Relaxed structures: P6/mmm BaAg5(10-10) on C2/m Ga2O3(100)

2 cells of BaAg5(10-10) on 3 of Ga2O3(100), with [1-210] along [001]; the film is strained by +0.4% and −0.3% in the plane and +0.1% along its normal. The learned potential PET-MAD placed the film on the substrate, for up to three pairs of terminations. DFT then relaxed up to 6 Å on each side of the interface, with the rest of the substrate held and the rest of the film rigid, and the same atoms of each slab alone.

The interface (30 Ag, 6 Ba, 48 Ga and 72 O atoms), relaxed in r2SCAN+rVV10:
156
Lattice="0 5.807 0 -9.119 0 0 0 0 51.2" pbc="T T F"
O -7.601 1.219 6.789
O -4.562 1.219 6.789
O -1.522 1.219 6.789
O -7.599 4.522 6.807
O -4.56 4.522 6.807
O -1.52 4.522 6.807
Ga -6.081 5.777 7.066
Ga -3.042 5.777 7.066
Ga -0.002 5.777 7.066
Ga -7.6 2.866 7.667
Ga -4.56 2.866 7.667
Ga -1.52 2.866 7.667
O -6.08 2.854 8.729
O -3.04 2.854 8.729
O -0.001 2.854 8.729
O -6.079 5.8 8.957
O -3.04 5.8 8.957
O 0 5.8 8.957
Ga -7.599 5.769 9.971
Ga -4.559 5.769 9.971
Ga -1.52 5.769 9.971
Ga -6.081 2.958 10.677
Ga -3.042 2.958 10.677
Ga -0.002 2.958 10.677
O -7.601 4.153 10.812
O -4.561 4.153 10.812
O -1.522 4.153 10.812
O -7.6 1.573 10.882
O -4.561 1.573 10.882
O -1.521 1.573 10.882
O -6.079 2.749 12.701
O -3.04 2.749 12.701
O 0 2.749 12.701
O -6.079 0.141 12.789
O -3.04 0.141 12.789
O 0 0.141 12.789
Ga -7.599 1.353 12.869
Ga -4.559 1.353 12.869
Ga -1.52 1.353 12.869
Ga -6.079 4.341 13.676
Ga -3.04 4.341 13.676
Ga 0 4.341 13.676
O -7.599 4.299 14.715
O -4.559 4.299 14.715
O -1.52 4.299 14.715
O -7.599 1.485 14.799
O -4.559 1.485 14.799
O -1.52 1.485 14.799
Ga -6.079 1.442 15.838
Ga -3.04 1.442 15.838
Ga 0 1.442 15.838
Ga -7.599 4.431 16.645
Ga -4.559 4.431 16.645
Ga -1.52 4.431 16.645
O -6.079 5.643 16.725
O -3.04 5.643 16.725
O 0 5.643 16.725
O -6.079 3.035 16.813
O -3.04 3.035 16.813
O 0 3.035 16.813
O -7.599 4.206 18.642
O -4.559 4.206 18.642
O -1.52 4.206 18.642
O -7.599 1.599 18.73
O -4.559 1.599 18.73
O -1.52 1.599 18.73
Ga -6.079 2.811 18.81
Ga -3.04 2.811 18.81
Ga 0 2.811 18.81
Ga -7.599 5.799 19.618
Ga -4.559 5.799 19.618
Ga -1.52 5.799 19.618
O -6.079 2.943 20.74
O -3.04 2.943 20.74
O 0 2.943 20.74
O -6.079 5.756 20.657
O -3.04 5.756 20.657
O 0 5.756 20.657
Ga -7.599 2.9 21.779
Ga -4.559 2.9 21.779
Ga -1.52 2.9 21.779
Ga -6.079 0.081 22.587
Ga -3.04 0.081 22.587
Ga 0 0.081 22.587
O -7.599 1.293 22.667
O -4.559 1.293 22.667
O -1.52 1.293 22.667
O -7.599 4.492 22.755
O -4.559 4.492 22.755
O -1.52 4.492 22.755
O -6.098 3.035 24.646
O -3.02 3.035 24.646
O -6.098 5.657 24.574
O -3.02 5.657 24.574
O 0 5.676 24.618
O 0.001 3.024 24.729
Ga -4.559 4.23 24.708
Ga -7.606 4.251 24.726
Ga -1.512 4.251 24.726
Ga -6.132 1.437 25.551
Ga -2.986 1.437 25.551
Ga 0.001 1.434 25.691
O -4.559 1.423 26.508
O -7.582 4.378 26.648
O -4.559 4.375 26.6
O -1.536 4.378 26.648
O -7.575 1.423 26.715
O -1.542 1.423 26.716
Ga 0.001 4.347 27.627
Ga -6.062 4.35 27.645
Ga -3.055 4.35 27.645
Ga -4.559 1.439 28.374
O -5.957 0.077 28.718
O -3.161 0.077 28.718
O 0.001 0.056 28.721
O -5.959 2.804 28.697
O -3.159 2.804 28.697
O 0.001 2.823 28.704
Ga -7.581 1.439 28.764
Ga -1.537 1.439 28.765
Ba -4.557 4.346 30.731
Ba -9.117 4.341 30.951
Ag -6.935 1.446 31.318
Ag -2.176 1.446 31.318
Ag -4.555 1.44 32.853
Ag -9.114 1.441 33.008
Ag -6.815 2.91 33.711
Ag -2.294 2.91 33.711
Ag -6.816 5.779 33.708
Ag -2.293 5.779 33.709
Ag -9.114 4.344 34.489
Ag -4.555 4.347 34.461
Ba -9.114 1.442 36.223
Ba -4.555 1.442 36.223
Ag -6.835 4.345 36.223
Ag -2.275 4.345 36.223
Ag -9.114 4.345 37.906
Ag -4.555 4.345 37.906
Ag -6.835 2.894 38.748
Ag -2.275 2.894 38.748
Ag -6.835 5.797 38.748
Ag -2.275 5.797 38.748
Ag -9.114 1.442 39.589
Ag -4.555 1.442 39.589
Ag -6.836 1.444 41.257
Ag -2.276 1.444 41.257
Ba -4.561 4.345 41.25
Ba -0.002 4.345 41.25
Ag -4.559 1.444 43.097
Ag 0 1.444 43.097
Ag -6.838 2.932 43.693
Ag -2.279 2.932 43.693
Ag -6.838 5.763 43.692
Ag -2.278 5.763 43.692
Ag -4.56 4.348 44.435
Ag 0 4.348 44.435

The strained slab of P6/mmm BaAg5(10-10) alone (30 Ag and 6 Ba atoms), relaxed in r2SCAN+rVV10:
36
Lattice="0 5.807 0 -9.119 0 0 0 0 26.88" pbc="T T F"
Ba -9.106 4.342 6.777
Ba -4.546 4.342 6.777
Ag -6.832 1.438 6.947
Ag -2.272 1.438 6.947
Ag -9.112 1.443 8.606
Ag -4.552 1.443 8.606
Ag -6.83 2.911 9.376
Ag -2.271 2.911 9.376
Ag -6.83 5.776 9.38
Ag -2.271 5.776 9.38
Ag -9.11 4.345 10.18
Ag -4.551 4.345 10.18
Ba -9.108 1.44 11.891
Ba -4.548 1.44 11.891
Ag -6.828 4.343 11.891
Ag -2.268 4.343 11.891
Ag -9.108 4.343 13.574
Ag -4.548 4.343 13.574
Ag -6.828 2.892 14.415
Ag -2.268 2.892 14.415
Ag -6.828 5.795 14.415
Ag -2.268 5.795 14.415
Ag -9.108 1.44 15.257
Ag -4.548 1.44 15.257
Ag -6.829 1.441 16.925
Ag -2.27 1.441 16.925
Ba -9.114 4.343 16.918
Ba -4.555 4.343 16.918
Ag -9.112 1.442 18.765
Ag -4.553 1.442 18.765
Ag -6.831 2.93 19.361
Ag -2.272 2.93 19.361
Ag -6.831 5.761 19.36
Ag -2.272 5.761 19.36
Ag -9.113 4.346 20.103
Ag -4.553 4.346 20.103

The interface (30 Ag, 6 Ba, 48 Ga and 72 O atoms), relaxed in r2SCAN+rVV10:
156
Lattice="0 5.807 0 -9.119 0 0 0 0 50.4" pbc="T T F"
O -7.601 1.219 6.534
O -4.562 1.219 6.534
O -1.522 1.219 6.534
O -7.599 4.522 6.553
O -4.56 4.522 6.553
O -1.52 4.522 6.553
Ga -6.081 5.777 6.811
Ga -3.042 5.777 6.811
Ga -0.002 5.777 6.811
Ga -7.6 2.866 7.412
Ga -4.56 2.866 7.412
Ga -1.52 2.866 7.412
O -6.08 2.854 8.474
O -3.04 2.854 8.474
O -0.001 2.854 8.474
O -6.079 5.8 8.702
O -3.04 5.8 8.702
O 0 5.8 8.702
Ga -7.599 5.769 9.716
Ga -4.559 5.769 9.716
Ga -1.52 5.769 9.716
Ga -6.081 2.958 10.422
Ga -3.042 2.958 10.422
Ga -0.002 2.958 10.422
O -7.6 1.573 10.627
O -4.561 1.573 10.627
O -1.521 1.573 10.627
O -7.601 4.153 10.557
O -4.561 4.153 10.557
O -1.522 4.153 10.557
O -6.079 2.749 12.446
O -3.04 2.749 12.446
O 0 2.749 12.446
O -6.079 0.141 12.534
O -3.04 0.141 12.534
O 0 0.141 12.534
Ga -7.599 1.353 12.614
Ga -4.559 1.353 12.614
Ga -1.52 1.353 12.614
Ga -6.079 4.341 13.422
Ga -3.04 4.341 13.422
Ga 0 4.341 13.422
O -7.599 1.485 14.544
O -4.559 1.485 14.544
O -1.52 1.485 14.544
O -7.599 4.299 14.46
O -4.559 4.299 14.46
O -1.52 4.299 14.46
Ga -6.079 1.442 15.583
Ga -3.04 1.442 15.583
Ga 0 1.442 15.583
Ga -7.599 4.431 16.391
Ga -4.559 4.431 16.391
Ga -1.52 4.431 16.391
O -6.079 5.643 16.471
O -3.04 5.643 16.471
O 0 5.643 16.471
O -6.079 3.035 16.559
O -3.04 3.035 16.559
O 0 3.035 16.559
O -7.599 4.206 18.387
O -4.559 4.206 18.387
O -1.52 4.206 18.387
O -7.599 1.599 18.475
O -4.559 1.599 18.475
O -1.52 1.599 18.475
Ga -6.079 2.811 18.555
Ga -3.04 2.811 18.555
Ga 0 2.811 18.555
Ga -7.599 5.799 19.363
Ga -4.559 5.799 19.363
Ga -1.52 5.799 19.363
O -6.079 5.756 20.402
O -3.04 5.756 20.402
O 0 5.756 20.402
O -6.079 2.943 20.485
O -3.04 2.943 20.485
O 0 2.943 20.485
Ga -7.599 2.9 21.524
Ga -4.559 2.9 21.524
Ga -1.52 2.9 21.524
Ga -6.079 0.081 22.332
Ga -3.04 0.081 22.332
Ga 0 0.081 22.332
O -7.599 1.293 22.412
O -4.559 1.293 22.412
O -1.52 1.293 22.412
O -7.599 4.492 22.5
O -4.559 4.492 22.5
O -1.52 4.492 22.5
O -6.08 5.664 24.323
O -3.041 5.665 24.325
O 0.001 5.665 24.325
O -9.118 3.075 24.403
O -6.079 3.072 24.394
O -3.042 3.075 24.403
Ga -7.596 4.274 24.505
Ga -4.563 4.274 24.505
Ga -1.52 4.274 24.496
Ga -6.08 1.463 25.254
Ga -3.039 1.463 25.258
Ga -0.001 1.462 25.258
O -7.598 1.435 26.279
O -4.561 1.436 26.28
O -1.52 1.434 26.285
O -1.521 4.384 26.437
O -7.587 4.382 26.451
O -4.572 4.382 26.451
Ga -6.08 4.373 27.527
Ga -3.041 4.368 27.478
Ga 0 4.367 27.476
Ga -7.6 1.464 28.181
Ga -4.56 1.464 28.182
Ga -1.52 1.46 28.191
O -9.114 0.19 28.406
O -6.08 0.206 28.423
O -3.046 0.191 28.408
O -9.116 2.73 28.388
O -6.08 2.725 28.408
O -3.044 2.731 28.389
Ag -8.409 4.444 30.516
Ag -3.8 4.422 30.514
Ag -6.098 0.035 31.22
Ag -6.111 3.02 31.21
Ag -1.552 0.042 31.324
Ag -1.539 3.015 31.315
Ag -8.374 1.525 31.822
Ag -3.836 1.542 31.823
Ag -6.106 1.533 33.688
Ag -1.546 1.534 33.735
Ba -8.363 4.433 33.709
Ba -3.85 4.438 33.709
Ag -8.386 1.533 35.404
Ag -3.826 1.533 35.404
Ag -6.106 0.081 36.245
Ag -1.546 0.081 36.245
Ag -6.106 2.985 36.245
Ag -1.546 2.985 36.245
Ag -8.386 4.437 37.087
Ag -3.826 4.437 37.087
Ba -8.386 1.533 38.77
Ba -3.826 1.533 38.77
Ag -6.106 4.437 38.77
Ag -1.546 4.437 38.77
Ag -8.388 4.438 40.479
Ag -3.828 4.438 40.479
Ag -6.108 0.062 41.281
Ag -1.548 0.062 41.281
Ag -6.109 3.004 41.285
Ag -1.549 3.004 41.285
Ag -8.39 1.537 42.055
Ag -3.83 1.537 42.055
Ag -6.111 1.532 43.714
Ag -1.551 1.532 43.714
Ba -8.382 4.436 43.883
Ba -3.823 4.436 43.883

The strained slab of P6/mmm BaAg5(10-10) alone (30 Ag and 6 Ba atoms), relaxed in r2SCAN+rVV10:
36
Lattice="0 5.807 0 -9.119 0 0 0 0 26.88" pbc="T T F"
Ag -8.387 4.447 6.758
Ag -3.828 4.447 6.758
Ag -6.107 0.053 7.499
Ag -1.548 0.053 7.499
Ag -6.107 3.033 7.499
Ag -1.548 3.033 7.499
Ag -8.387 1.543 8.052
Ag -3.828 1.543 8.052
Ag -6.106 1.543 9.937
Ag -1.546 1.543 9.937
Ba -8.386 4.446 9.922
Ba -3.826 4.446 9.922
Ag -8.385 1.542 11.624
Ag -3.825 1.542 11.624
Ag -6.105 0.09 12.466
Ag -1.546 0.09 12.466
Ag -6.105 2.994 12.466
Ag -1.546 2.994 12.466
Ag -8.385 4.446 13.307
Ag -3.825 4.446 13.307
Ba -8.385 1.542 14.99
Ba -3.825 1.542 14.99
Ag -6.105 4.446 14.99
Ag -1.546 4.446 14.99
Ag -8.387 4.447 16.699
Ag -3.828 4.447 16.699
Ag -6.107 0.072 17.501
Ag -1.547 0.072 17.501
Ag -6.108 3.013 17.506
Ag -1.548 3.013 17.506
Ag -8.389 1.546 18.276
Ag -3.83 1.546 18.276
Ag -6.11 1.541 19.934
Ag -1.55 1.541 19.934
Ba -8.382 4.445 20.104
Ba -3.822 4.445 20.104
